Relaxed structures from a DFT study of these cases:
- an O vacancy with added H near the interface of amorphous Al2O3 on amorphous InGa3Zn2O8
- an O vacancy near the interface of amorphous Al2O3 on amorphous InGa3Zn2O8

They can include metastable forms and reference structures, such as a clean host or a free molecule. Learned potentials proposed many of the starting structures, and made any amorphous part.

A periodic cell (Al52Ga30In10O157Zn20, charge +1, net moment 1 μB), relaxed in r2SCAN:
269
Lattice="11 0 0 0 11 0 0 0 25.3497" pbc="T T T"
O 7.873 9.408 0.2
Ga 8.321 3.962 0.287
O 0.283 9.938 0.289
In 2.503 3.921 0.449
O 5.562 7.203 0.584
Zn 7.537 0.345 0.684
Zn 3.592 0.69 0.693
Ga 9.586 9.126 0.933
Ga 5.529 5.26 0.963
Ga 3.457 7.374 0.974
O 3.676 5.495 1.129
O 8.958 5.525 1.112
O 5.824 3.234 1.202
O 1.539 7.764 1.168
In 0.012 6.232 1.267
O 8.985 2.871 1.623
O 3.012 2.303 1.67
Zn 10.923 2.892 1.718
O 3.299 10.087 1.695
O 0.361 1.018 1.782
Zn 1.442 9.716 1.914
O 8.988 10.583 2.134
O 6.287 0.374 2.192
O 0.826 4.476 2.284
O 9.87 7.825 2.312
Ga 6.051 2.122 2.62
O 6.01 5.557 2.776
Zn 8.305 6.415 2.768
O 3.955 7.816 2.754
O 7.257 8.03 3.002
Ga 10.288 0.397 3.182
Zn 8.727 3.668 3.328
Ga 5.64 7.329 3.364
Ga 3.868 9.856 3.418
Ga 2.844 2.025 3.455
In 7.315 10.031 3.483
O 0.385 9.852 3.6
O 0.927 6.724 3.783
O 7.288 2.474 3.943
O 4.659 2.574 3.853
Zn 4.801 4.617 3.921
Ga 10.698 8.092 3.961
O 2.894 0.343 4.102
Ga 1.269 4.816 4.051
O 10 1.908 4.271
O 8.704 5.26 4.312
Zn 2.767 7.135 4.263
O 5.436 9.701 4.357
O 1.764 2.963 4.555
O 3.106 5.234 4.657
O 8.703 10.694 4.947
O 2.957 8.896 4.988
Zn 1.637 10.353 5.121
Ga 8.304 1.526 5.212
O 5.207 7.19 5.172
Ga 5.475 2.46 5.565
O 5.899 4.268 5.626
O 10.007 8.011 5.617
O 0.501 4.729 5.772
Zn 10.667 2.962 5.891
Ga 4.607 8.808 5.946
O 6.622 1.112 6.049
In 7.803 4.979 6.233
O 8.737 2.825 6.533
In 2.438 3.901 6.502
Zn 4.801 5.871 6.457
Zn 10.735 6.36 6.584
O 4.023 2.437 6.715
O 0.596 10.247 6.685
In 9.179 9.622 6.776
O 4.502 10.408 6.934
O 7.114 9.189 7.206
Ga 6.265 10.798 7.326
O 0.967 2.539 7.418
O 1.426 6.987 7.379
O 9.232 5.652 7.501
Zn 1.426 0.626 7.724
O 6.336 5.979 7.68
O 4.239 7.996 7.74
Ga 0.919 8.673 7.734
O 3.656 5.061 7.776
O 8.977 0.198 8.274
O 10.168 8.563 8.335
Ga 4.391 1.905 8.43
In 8.048 2.127 8.531
O 6.08 1.143 8.641
Ga 3.841 9.752 8.619
Zn 2.876 6.669 8.74
In 6.183 7.83 8.745
O 3.119 0.679 8.832
O 2.06 9.38 8.937
Ga 5.453 4.8 8.97
O 7.124 3.941 9.114
Ga 0.397 2.748 9.205
Zn 8.795 5.024 9.24
O 0.373 0.869 9.508
O 9.669 3.172 9.579
O 5.432 9.678 9.614
O 4.478 3.255 9.676
Ga 9.488 7.867 9.846
O 1.592 3.967 9.911
O 4.855 6.291 9.98
O 7.741 7.388 10.004
Ga 9.697 0.099 10.126
Zn 1.897 10.973 10.301
Zn 6.227 0.227 10.511
O 9.933 6.18 10.482
O 8.063 1.053 10.579
O 2.07 6.854 10.683
Ga 3.081 3.339 10.867
O 9.854 9.379 10.931
In 0.656 5.36 11.259
O 2.943 9.786 11.336
O 2.431 1.752 11.552
In 9.092 2.557 11.72
Zn 7.911 6.289 11.661
Ga 4.464 6.37 11.782
Ga 2.211 8.251 11.911
O 10.357 0.778 11.977
O 5.27 0.896 12.102
O 3.647 4.642 12.079
O 10.899 3.517 12.156
O 8.145 4.408 12.21
Zn 3.526 0.218 12.485
O 6.135 6.808 12.476
Ga 0.921 1.431 12.702
Ga 9.945 9.079 12.774
O 3.552 7.491 13.005
O 8.548 7.848 12.964
O 0.644 8.283 13.034
Ga 6.13 1.759 13.431
O 0.627 5.596 13.37
O 1.865 0.006 13.511
O 7.962 1.569 13.53
Ga 6.837 8.105 13.599
Zn 4.247 4.19 13.794
O 6.112 3.552 13.862
Al 0.093 3.996 13.927
Al 7.818 4.227 13.906
O 1.064 2.534 14.121
O 6.647 9.993 14.073
Al 0.725 7.032 14.325
O 9.669 9.957 14.438
Ga 8.223 0.084 14.59
O 9.433 3.828 14.664
O 7.518 5.723 14.833
Al 3.817 7.617 14.885
O 3.697 9.546 14.873
O 5.278 1.234 15.07
O 4.256 5.773 15.055
Al 5.243 10.43 15.138
O 5.813 7.689 15.159
Al 2.14 10.525 15.159
O 2.159 6.912 15.294
O 3.324 3.468 15.424
O 10.376 7.241 15.426
Al 5.894 5.845 15.72
O 0.872 4.337 15.755
Al 2.556 5.157 15.814
Al 1.449 2.498 15.868
Al 8.788 6.524 15.87
O 2.414 1.014 16.05
Al 10.087 8.973 15.988
O 0.814 9.614 15.987
Al 4.775 2.696 16.147
O 8.353 8.285 16.147
O 10.758 1.947 16.426
Al 9.816 3.469 16.461
O 5.848 4.144 16.513
O 5.683 9.797 16.702
Al 6.703 8.311 16.774
O 8.095 2.768 16.993
O 8.998 5.111 16.953
O 4.061 7.676 17.101
O 6.782 6.438 17.204
Al 7.357 4.349 17.42
O 2.974 10.229 17.545
O 2.642 5.275 17.574
Al 7.989 1.189 17.663
O 4.463 1.957 17.679
Al 4.348 9.271 17.737
Al 1.258 9.645 17.733
O 1.76 2.661 17.807
Al 2.796 1.079 17.904
O 10.303 9.134 18.061
Al 2.874 6.907 18.156
Al 0.035 1.818 18.308
O 10.414 3.548 18.281
O 1.512 8.005 18.291
O 6.61 0.522 18.432
Al 1.281 4.342 18.389
O 1.015 0.233 18.518
O 9.449 0.785 18.477
O 0.241 5.791 18.55
O 6.925 8.544 18.538
Al 9.594 5.088 18.951
Al 7.337 6.819 18.966
O 9.089 6.887 19.043
Al 10.857 7.469 18.967
O 7.585 4.771 19.114
Al 5.229 1.529 19.254
Al 9.599 10.256 19.35
O 4.703 9.33 19.491
Al 6.51 9.964 19.637
O 3.48 0.93 19.658
O 3.545 6.776 19.784
O 0.564 1.931 20.141
O 1.932 4.306 20.117
O 6.053 6.415 20.125
O 6.114 2.822 20.19
O 8.144 10.203 20.292
Al 1.093 0.216 20.418
Al 6.239 4.64 20.555
Al 4.967 7.768 20.627
O 2.198 9.791 20.58
O 5.698 0.375 20.655
O 9.889 4.797 20.68
O 0.269 7.509 20.699
Al 3.871 10.501 20.738
O 10.602 10.305 20.753
Al 3.031 5.493 20.871
Al 1.348 3.021 21.226
O 6.358 8.794 21.267
O 4.463 4.557 21.363
Al 1.802 8.218 21.535
Al 6.706 1.695 21.59
Al 0.158 5.851 21.576
O 3.714 8.325 21.834
Al 7.723 9.667 21.941
O 8.379 2.391 21.968
O 7.294 4.891 22.037
O 1.918 6.313 21.969
Al 8.979 4.252 22.113
O 1.077 0.503 22.23
O 2.751 2.489 22.247
O 0.469 3.986 22.395
O 3.959 10.979 22.529
Al 10.728 10.261 22.586
Al 4.217 3.379 22.667
O 9.199 9.108 22.741
O 7.094 0.155 22.781
O 9.88 6.01 22.838
O 5.704 2.449 22.867
O 0.918 8.91 23.034
Al 2.53 0.88 23.056
O 5.113 6.481 23.175
Al 6.652 5.808 23.417
Al 4.285 7.959 23.454
Al 5.443 10.872 23.538
Al 8.789 1.784 23.597
Al 9.345 7.504 23.561
O 10.08 0.59 23.909
O 9.333 3.639 23.947
O 7.647 7.176 23.974
O 5.511 9.168 24.034
Al 0.109 4.012 24.088
O 4.106 3.516 24.426
O 2.968 8.052 24.6
O 2.149 0.584 24.707
Al 5.756 2.616 24.782
O 6.693 4.651 24.812
Al 1.138 8.443 24.781
O 5.188 0.882 24.95
O 7.581 1.975 24.887
O 0.973 5.225 24.988
O 10.359 7.747 24.986
Al 6.664 8.244 25.039
O 0.591 2.648 25.107
Al 0.462 0.791 25.276

A periodic cell (Al52Ga30In10O157Zn20, charge -1, net moment 1 μB), relaxed in r2SCAN:
269
Lattice="11 0 0 0 11 0 0 0 25.3497" pbc="T T T"
Ga 8.361 3.914 0.221
O 7.864 9.376 0.208
O 0.282 9.899 0.269
In 2.504 3.895 0.43
Zn 7.57 0.336 0.721
Zn 3.596 0.669 0.679
O 5.596 7.182 0.704
Ga 9.579 9.088 0.923
Ga 5.532 5.228 0.963
Ga 3.43 7.337 1.002
O 3.673 5.463 1.146
O 8.937 5.475 1.139
O 5.769 3.19 1.196
O 1.507 7.722 1.19
In 10.977 6.185 1.256
O 8.972 2.827 1.595
O 2.977 2.28 1.669
Zn 10.918 2.856 1.693
O 3.281 10.088 1.714
O 0.344 0.974 1.756
Zn 1.425 9.705 1.905
O 8.973 10.556 2.12
O 6.258 0.353 2.171
O 0.783 4.453 2.313
O 9.853 7.799 2.322
Ga 6.021 2.098 2.617
O 5.99 5.508 2.798
Zn 8.286 6.402 2.758
O 3.92 7.809 2.778
O 7.238 8.002 3.077
Ga 10.268 0.375 3.168
Zn 8.707 3.663 3.281
Ga 5.609 7.285 3.347
Ga 3.833 9.853 3.443
Ga 2.806 2.01 3.456
In 7.272 10.017 3.47
O 0.363 9.828 3.601
O 0.928 6.713 3.85
O 4.63 2.538 3.863
O 7.27 2.462 3.924
Zn 4.756 4.577 3.912
Ga 10.688 8.068 3.966
O 2.843 0.334 4.115
Ga 1.25 4.805 4.074
O 9.991 1.887 4.256
O 8.713 5.246 4.291
Zn 2.771 7.135 4.32
O 5.402 9.757 4.389
O 1.739 2.947 4.576
O 3.087 5.217 4.672
O 8.671 10.694 4.902
O 2.939 8.908 5.036
Zn 1.589 10.342 5.137
Ga 8.292 1.534 5.202
O 5.155 7.218 5.171
Ga 5.458 2.452 5.573
O 5.884 4.262 5.62
O 10.022 8.001 5.648
O 0.502 4.707 5.819
Zn 10.689 2.907 5.867
Ga 4.609 8.852 5.979
O 6.63 1.135 6.084
In 7.806 4.996 6.202
Zn 4.798 5.854 6.422
O 8.732 2.878 6.49
In 2.419 3.874 6.546
Zn 10.735 6.329 6.606
O 4.019 2.434 6.744
In 9.117 9.589 6.693
O 0.545 10.296 6.706
O 4.524 10.451 6.995
O 7.076 9.166 7.197
O 0.933 2.464 7.443
Ga 6.307 10.821 7.384
O 9.177 5.741 7.501
O 1.311 7.058 7.503
O 6.312 6.006 7.66
Zn 1.506 0.602 7.756
O 3.632 5.099 7.762
O 4.21 8.047 7.786
Ga 0.837 8.754 7.801
O 8.825 0.27 8.065
Ga 4.425 1.926 8.461
In 8.024 2.236 8.482
O 10.1 8.911 8.533
O 6.111 1.176 8.696
Zn 2.884 6.72 8.709
Ga 3.853 9.789 8.677
In 6.187 7.829 8.775
O 3.131 0.741 8.912
O 2.026 9.524 8.924
Ga 5.442 4.835 8.96
O 7.115 4.005 9.143
Ga 0.352 2.738 9.219
Zn 8.764 5.14 9.268
O 9.634 3.23 9.541
O 5.477 9.702 9.636
O 0.233 0.876 9.724
O 4.492 3.297 9.681
O 1.612 3.959 9.817
Ga 9.584 10.903 9.763
O 4.858 6.314 9.972
O 7.781 7.341 10.007
Ga 9.508 7.927 9.974
Zn 1.883 0.041 10.373
O 10.061 6.238 10.393
Zn 6.297 0.235 10.562
O 8.2 0.978 10.565
O 2.115 6.952 10.636
Ga 3.071 3.351 10.835
O 9.809 9.488 11.049
In 0.763 5.415 11.159
O 2.981 9.825 11.345
O 2.432 1.769 11.556
In 9.118 2.565 11.663
Zn 7.854 6.316 11.75
Ga 4.444 6.388 11.769
Ga 2.193 8.309 11.916
O 10.989 3.498 11.992
O 3.517 4.696 12.047
O 5.312 1.018 12.064
O 8.239 4.472 12.167
O 6.092 6.924 12.427
Zn 3.646 0.209 12.519
Ga 1.038 1.567 12.825
O 10.258 1.076 12.91
Ga 9.859 9.137 12.905
O 3.502 7.482 12.988
O 8.533 7.832 13.012
O 0.644 8.349 13.045
O 0.622 5.644 13.29
Ga 6.168 1.878 13.399
O 1.949 0.084 13.517
O 8.004 2.148 13.621
Ga 6.774 8.259 13.555
O 5.973 3.694 13.673
Al 0.061 4.049 13.694
Al 7.827 4.087 13.838
Zn 4.098 4.152 13.765
O 6.684 10.064 13.819
O 1.295 2.858 14.092
Al 0.722 7.053 14.29
O 9.696 10.014 14.54
O 9.564 4.021 14.617
Ga 9.39 0.932 14.667
O 7.521 5.599 14.805
Al 3.77 7.51 14.817
O 4.233 5.715 15.029
O 5.566 1.374 15.136
O 5.802 7.621 15.095
O 3.416 9.318 15.082
Al 2.042 10.482 15.139
O 2.122 6.799 15.275
Al 6.603 10.898 15.347
O 10.379 7.259 15.379
O 3.324 3.436 15.511
Al 5.906 5.792 15.63
Al 8.803 6.486 15.739
Al 1.502 2.519 15.856
Al 2.59 5.141 15.894
O 2.348 0.962 16.045
O 10.595 1.905 15.958
Al 10.021 8.963 16.02
O 0.902 4.292 16.142
O 8.314 8.203 16.118
O 0.754 9.637 16.051
Al 4.835 2.706 16.165
Al 9.896 3.576 16.404
O 5.867 4.127 16.485
O 5.82 9.822 16.496
Al 6.634 8.214 16.737
Al 4.147 9.394 16.709
O 8.165 2.851 16.921
O 9.047 5.173 16.942
O 4.139 7.683 17.017
O 6.742 6.374 17.183
Al 8.068 1.17 17.383
Al 7.389 4.401 17.366
O 2.739 5.328 17.635
O 4.411 1.954 17.663
O 3.001 10.211 17.653
O 1.653 2.537 17.811
Al 1.26 9.623 17.775
Al 2.789 1.035 17.923
O 10.28 9.099 18.081
O 10.39 3.461 18.226
Al 1.274 4.354 18.229
Al 2.989 7 18.162
O 1.512 7.961 18.245
O 6.65 0.612 18.301
O 9.454 0.781 18.429
Al 0.019 1.798 18.516
O 6.94 8.545 18.463
O 0.994 0.197 18.584
O 0.21 5.742 18.56
Al 7.345 6.839 18.929
Al 9.565 5.058 18.957
Al 10.855 7.432 18.951
O 7.606 4.774 19.084
O 9.09 6.87 19.091
Al 5.247 1.562 19.205
Al 9.552 10.235 19.328
Al 6.481 10.069 19.378
O 3.511 0.937 19.671
O 4.832 9.355 19.663
O 3.565 6.821 19.799
O 1.949 4.262 20.033
O 6.063 2.917 20.123
O 6.06 6.446 20.09
O 0.547 1.886 20.247
O 8.063 10.069 20.223
Al 1.074 0.148 20.473
Al 6.237 4.704 20.52
O 5.841 0.47 20.602
O 2.195 9.74 20.578
O 9.879 4.709 20.68
O 0.287 7.494 20.672
Al 5.008 7.834 20.656
Al 3.869 10.465 20.674
Al 3.022 5.486 20.794
O 10.532 10.312 20.762
Al 1.385 3.047 21.211
O 4.452 4.595 21.365
Al 6.667 1.826 21.478
Al 0.142 5.827 21.54
Al 1.828 8.148 21.533
O 6.353 8.577 21.628
O 1.903 6.248 21.925
O 3.685 8.228 21.895
Al 7.706 9.572 21.892
O 8.344 2.348 21.97
O 7.273 4.882 22.028
Al 8.96 4.218 22.144
O 2.763 2.451 22.227
O 1.103 0.389 22.269
O 0.507 3.984 22.392
O 4.013 10.946 22.471
Al 4.205 3.395 22.65
Al 10.719 10.172 22.589
O 9.192 9.055 22.719
O 7.195 0.102 22.847
O 5.704 2.466 22.832
O 9.871 6.039 22.768
Al 2.571 0.833 23.036
O 0.908 8.822 23.033
Al 6.649 5.769 23.441
O 5.074 6.387 23.399
Al 8.529 1.362 23.463
Al 4.289 7.909 23.492
Al 5.465 10.806 23.527
Al 9.323 7.473 23.555
O 10.031 0.478 23.868
O 9.322 3.77 23.936
O 7.651 7.111 24.043
Al 0.089 3.971 24.07
O 5.454 9.147 24.15
O 4.09 3.49 24.41
O 2.956 8.012 24.637
O 2.157 0.562 24.691
Al 5.751 2.606 24.762
O 6.685 4.578 24.819
Al 1.128 8.387 24.784
O 5.162 0.875 24.892
O 7.577 1.919 24.86
O 0.963 5.173 24.997
O 10.34 7.705 24.991
O 0.555 2.597 25.081
Al 6.65 8.199 25.072
Al 0.447 0.753 25.233

A periodic cell (Al52Ga30In10O157Zn20), relaxed in r2SCAN:
269
Lattice="11 0 0 0 11 0 0 0 25.3497" pbc="T T T"
Ga 8.358 3.898 0.226
O 7.857 9.368 0.229
O 0.278 9.896 0.281
In 2.51 3.891 0.42
Zn 7.545 0.321 0.711
Zn 3.595 0.672 0.675
O 5.61 7.184 0.746
Ga 9.576 9.084 0.93
Ga 5.536 5.227 0.963
Ga 3.421 7.327 1.009
O 5.772 3.185 1.204
O 3.676 5.457 1.158
O 8.928 5.459 1.163
In 10.964 6.181 1.249
O 1.5 7.715 1.202
O 8.971 2.818 1.612
O 2.975 2.285 1.676
Zn 10.919 2.864 1.687
O 3.277 10.105 1.733
O 0.348 0.981 1.756
Zn 1.428 9.695 1.904
O 8.969 10.548 2.139
O 6.258 0.349 2.184
O 0.758 4.463 2.337
O 9.852 7.791 2.334
Ga 6.023 2.094 2.621
O 5.991 5.499 2.807
Zn 8.286 6.403 2.771
O 3.91 7.814 2.783
O 7.241 7.992 3.126
Ga 10.276 0.376 3.154
Zn 8.68 3.68 3.272
Ga 5.602 7.28 3.33
Ga 2.803 2.01 3.458
Ga 3.831 9.863 3.456
In 7.269 10.01 3.474
O 0.362 9.828 3.603
O 4.63 2.538 3.868
O 7.266 2.455 3.941
Zn 4.75 4.573 3.907
O 0.932 6.718 3.894
Ga 10.691 8.07 3.97
O 2.842 0.344 4.138
Ga 1.246 4.811 4.087
O 10 1.851 4.281
O 8.71 5.239 4.311
Zn 2.781 7.135 4.333
O 5.398 9.771 4.404
O 1.738 2.945 4.586
O 3.089 5.208 4.684
O 8.637 10.681 4.934
O 2.93 8.916 5.046
Zn 1.578 10.347 5.136
Ga 8.298 1.526 5.208
O 5.129 7.223 5.163
Ga 5.471 2.454 5.568
O 5.889 4.264 5.626
O 10.023 8.005 5.654
O 0.509 4.695 5.839
Zn 10.702 2.894 5.863
Ga 4.598 8.856 5.982
O 6.639 1.153 6.117
In 7.802 4.986 6.216
Zn 4.793 5.856 6.413
O 8.748 2.867 6.497
In 2.428 3.861 6.541
Zn 10.735 6.326 6.603
O 4.035 2.439 6.748
In 9.115 9.584 6.702
O 0.529 10.299 6.698
O 4.521 10.452 7.004
O 7.08 9.171 7.22
Ga 6.3 10.819 7.388
O 0.947 2.449 7.45
O 9.177 5.739 7.498
O 1.317 7.059 7.491
O 6.302 6.018 7.655
Zn 1.501 0.577 7.78
O 3.629 5.096 7.754
O 4.202 8.053 7.799
Ga 0.835 8.751 7.783
O 8.846 0.266 8.077
Ga 4.436 1.929 8.463
In 8.031 2.223 8.479
O 10.103 8.89 8.518
O 6.117 1.171 8.707
Zn 2.88 6.715 8.707
Ga 3.851 9.794 8.688
In 6.178 7.829 8.784
O 3.142 0.752 8.92
Ga 5.438 4.837 8.948
O 2.011 9.565 8.89
O 7.116 4.001 9.086
Ga 0.357 2.74 9.219
Zn 8.765 5.137 9.268
O 9.636 3.225 9.534
O 5.478 9.705 9.641
O 0.238 0.88 9.726
O 4.496 3.303 9.677
O 1.614 3.96 9.813
Ga 9.59 10.914 9.777
O 4.858 6.307 9.971
O 7.784 7.33 9.993
Ga 9.508 7.923 9.964
Zn 1.896 0.063 10.385
O 10.069 6.236 10.373
Zn 6.297 0.237 10.57
O 8.204 0.986 10.563
O 2.099 6.957 10.616
Ga 3.073 3.352 10.832
O 9.807 9.49 11.031
In 0.763 5.414 11.164
O 2.987 9.816 11.321
O 2.431 1.769 11.547
In 9.129 2.569 11.671
Zn 7.855 6.323 11.752
Ga 4.453 6.381 11.773
Ga 2.195 8.305 11.907
O 10.99 3.511 11.992
O 3.514 4.695 12.041
O 5.306 1.019 12.058
O 8.232 4.475 12.142
O 6.094 6.934 12.415
Zn 3.657 0.185 12.524
Ga 1.044 1.558 12.827
O 10.264 1.07 12.89
Ga 9.861 9.143 12.898
O 3.501 7.48 12.975
O 8.531 7.846 12.986
O 0.641 8.348 13.023
O 0.63 5.648 13.283
Ga 6.166 1.885 13.393
O 1.956 0.07 13.503
O 8.004 2.151 13.597
O 5.973 3.701 13.647
Ga 6.776 8.265 13.553
Al 0.076 4.054 13.706
Al 7.827 4.097 13.822
Zn 4.096 4.152 13.766
O 6.679 10.072 13.803
O 1.31 2.853 14.077
Al 0.721 7.06 14.284
O 9.699 10.018 14.528
O 9.56 4.021 14.598
Ga 9.387 0.934 14.664
O 7.521 5.61 14.785
Al 3.771 7.513 14.814
O 4.233 5.718 15.019
O 5.566 1.381 15.125
O 5.801 7.627 15.085
O 3.421 9.322 15.069
Al 2.046 10.482 15.136
O 2.122 6.807 15.266
Al 6.601 10.902 15.335
O 10.373 7.265 15.364
O 3.325 3.44 15.506
Al 5.907 5.796 15.62
Al 8.798 6.491 15.737
Al 1.505 2.522 15.847
O 10.593 1.908 15.935
Al 2.583 5.146 15.886
O 2.35 0.964 16.034
Al 10.021 8.967 16.015
O 0.755 9.637 16.042
O 0.893 4.295 16.103
O 8.312 8.213 16.104
Al 4.834 2.71 16.163
Al 9.897 3.579 16.393
O 5.872 4.13 16.47
O 5.821 9.827 16.486
Al 6.635 8.219 16.731
Al 4.149 9.396 16.702
O 8.167 2.851 16.913
O 9.047 5.173 16.929
O 4.136 7.684 17.006
O 6.747 6.379 17.171
Al 8.07 1.176 17.387
Al 7.391 4.401 17.359
O 2.73 5.329 17.627
O 3.002 10.213 17.643
O 4.412 1.957 17.659
O 1.652 2.543 17.799
Al 1.259 9.625 17.77
Al 2.789 1.037 17.918
O 10.279 9.102 18.073
O 10.393 3.462 18.216
Al 1.278 4.354 18.241
Al 2.988 7.002 18.157
O 1.512 7.963 18.241
O 6.651 0.615 18.297
O 9.457 0.781 18.427
Al 0.021 1.799 18.518
O 6.939 8.548 18.456
O 0.998 0.2 18.58
O 0.211 5.74 18.56
Al 7.346 6.842 18.923
Al 10.857 7.433 18.947
Al 9.564 5.058 18.954
O 7.606 4.777 19.077
O 9.091 6.872 19.081
Al 5.246 1.567 19.204
Al 9.55 10.232 19.327
Al 6.482 10.073 19.373
O 3.513 0.941 19.667
O 4.836 9.357 19.668
O 3.566 6.82 19.794
O 1.955 4.259 20.035
O 6.061 2.923 20.124
O 6.063 6.45 20.088
O 0.551 1.887 20.245
O 8.061 10.064 20.224
Al 1.075 0.146 20.472
Al 6.239 4.709 20.52
O 5.843 0.476 20.603
O 2.201 9.742 20.583
O 9.876 4.712 20.679
O 0.286 7.498 20.669
Al 5.008 7.835 20.657
Al 3.874 10.473 20.673
Al 3.023 5.488 20.795
O 10.533 10.31 20.759
Al 1.386 3.046 21.214
O 4.455 4.605 21.377
Al 6.666 1.833 21.478
Al 0.138 5.831 21.535
Al 1.828 8.146 21.533
O 6.347 8.57 21.646
O 1.898 6.246 21.924
O 3.684 8.211 21.9
Al 7.703 9.567 21.894
O 8.343 2.347 21.978
O 7.274 4.883 22.032
Al 8.962 4.218 22.147
O 2.764 2.451 22.232
O 1.1 0.388 22.27
O 0.501 3.978 22.393
O 4.015 10.943 22.475
Al 10.718 10.169 22.586
Al 4.207 3.395 22.651
O 9.191 9.054 22.723
O 5.705 2.465 22.838
O 9.874 6.038 22.772
O 7.196 0.094 22.857
Al 2.57 0.829 23.035
O 0.906 8.819 23.038
Al 6.651 5.765 23.448
O 5.075 6.385 23.45
Al 8.527 1.352 23.464
Al 4.285 7.907 23.498
Al 5.465 10.799 23.531
Al 9.322 7.471 23.556
O 10.032 0.475 23.875
O 9.322 3.777 23.946
Al 0.089 3.972 24.069
O 7.654 7.106 24.055
O 5.447 9.143 24.166
O 4.093 3.483 24.415
O 2.156 0.56 24.693
O 2.953 8.01 24.651
Al 5.755 2.602 24.763
O 6.686 4.572 24.828
Al 1.125 8.385 24.786
O 5.173 0.868 24.903
O 7.583 1.917 24.868
O 0.964 5.169 25.006
O 10.334 7.702 24.999
O 0.557 2.599 25.086
Al 6.646 8.19 25.077
Al 0.445 0.752 25.228
